Relaxed crystal structures

GdIn17As6Se36 (P1), relaxed in r2SCAN+rVV10:
{"group": "P1", "cell": {"a": 11.914, "b": 11.818, "c": 12.784, "alpha": 109.83, "beta": 89.9, "gamma": 110.97}, "sites": [["Gd", "1a", 0.4547, 0.1259, 0.7639], ["In", "1a", -0.0313, 0.1215, 0.1296], ["In", "1a", 0.6342, 0.1224, 0.1295], ["In", "1a", 0.3711, 0.8701, 0.8706], ["In", "1a", 0.7107, 0.8768, 0.8708], ["In", "1a", 1.0362, 0.8761, 0.8615], ["In", "1a", -0.0466, 0.5764, 0.2514], ["In", "1a", 0.284, 0.5748, 0.2558], ["In", "1a", 0.6319, 0.6174, 0.2739], ["In", "1a", 0.3897, 0.4115, 0.7379], ["In", "1a", 0.7183, 0.4119, 0.744], ["In", "1a", 1.0591, 0.4194, 0.7334], ["In", "1a", 0.1257, 0.6782, 0.612], ["In", "1a", 0.4702, 0.6823, 0.6145], ["In", "1a", 0.7959, 0.6766, 0.6152], ["In", "1a", 0.2119, 0.3137, 0.3801], ["In", "1a", 0.551, 0.3295, 0.3819], ["In", "1a", 0.8795, 0.3154, 0.3815], ["As", "1a", 0.319, 0.1257, 0.139], ["As", "1a", 0.1281, 0.1506, 0.754], ["As", "1a", 0.8044, 0.1529, 0.7588], ["As", "1a", 0.2147, 0.8439, 0.2352], ["As", "1a", 0.5426, 0.8541, 0.2437], ["As", "1a", 0.9053, 0.8501, 0.2184], ["Se", "1a", -0.0155, 0.1501, 0.3526], ["Se", "1a", 0.3247, 0.152, 0.3494], ["Se", "1a", 0.6492, 0.1569, 0.3526], ["Se", "1a", 0.3574, 0.8437, 0.6406], ["Se", "1a", 0.6965, 0.849, 0.6484], ["Se", "1a", 1.0224, 0.845, 0.6382], ["Se", "1a", 0.0997, 0.5433, 0.3951], ["Se", "1a", 0.4382, 0.5425, 0.3985], ["Se", "1a", 0.7648, 0.5475, 0.3931], ["Se", "1a", 0.243, 0.4588, 0.5969], ["Se", "1a", 0.5758, 0.4539, 0.6007], ["Se", "1a", 0.9064, 0.4585, 0.5969], ["Se", "1a", 0.0567, 0.922, 0.0966], ["Se", "1a", 0.3973, 0.9415, 0.0966], ["Se", "1a", 0.7305, 0.9365, 0.0939], ["Se", "1a", 0.2701, 0.0598, 0.9018], ["Se", "1a", 0.6031, 0.0654, 0.9018], ["Se", "1a", 0.9422, 0.0629, 0.9076], ["Se", "1a", 0.2092, 0.3852, 0.8703], ["Se", "1a", 0.547, 0.3999, 0.8787], ["Se", "1a", 0.8845, 0.3882, 0.8722], ["Se", "1a", 0.1338, 0.6109, 0.1187], ["Se", "1a", 0.4683, 0.6182, 0.1285], ["Se", "1a", 0.8001, 0.6137, 0.1214], ["Se", "1a", 0.0451, 0.8435, 0.3595], ["Se", "1a", 0.3645, 0.8418, 0.3667], ["Se", "1a", 0.6875, 0.8665, 0.3799], ["Se", "1a", 0.2789, 0.1513, 0.6209], ["Se", "1a", 0.6553, 0.1524, 0.6273], ["Se", "1a", 0.9661, 0.1527, 0.6288], ["Se", "1a", 0.1424, 0.6911, 0.8274], ["Se", "1a", 0.4779, 0.6916, 0.8278], ["Se", "1a", 0.8128, 0.6876, 0.8282], ["Se", "1a", 0.2004, 0.3096, 0.1698], ["Se", "1a", 0.5224, 0.301, 0.1623], ["Se", "1a", 0.8629, 0.3088, 0.1678]]}

In3AsSe6 (P-1), no spin, relaxed in r2SCAN+rVV10:
{"group": "P-1", "cell": {"a": 3.959, "b": 11.775, "c": 12.669, "alpha": 109.51, "beta": 88.38, "gamma": 111.56}, "sites": [["In", "2i", 0.9076, 0.128, 0.1319], ["In", "2i", 0.8672, 0.5881, 0.2595], ["In", "2i", 0.3962, 0.6807, 0.6159], ["As", "2i", 0.3314, 0.1469, 0.766], ["Se", "2i", 0.92, 0.1521, 0.355], ["Se", "2i", 0.297, 0.5436, 0.3979], ["Se", "2i", 0.1911, 0.9359, 0.0952], ["Se", "2i", 0.5844, 0.3815, 0.8785], ["Se", "2i", 0.0952, 0.8494, 0.3672], ["Se", "2i", 0.4024, 0.6864, 0.8309]]}
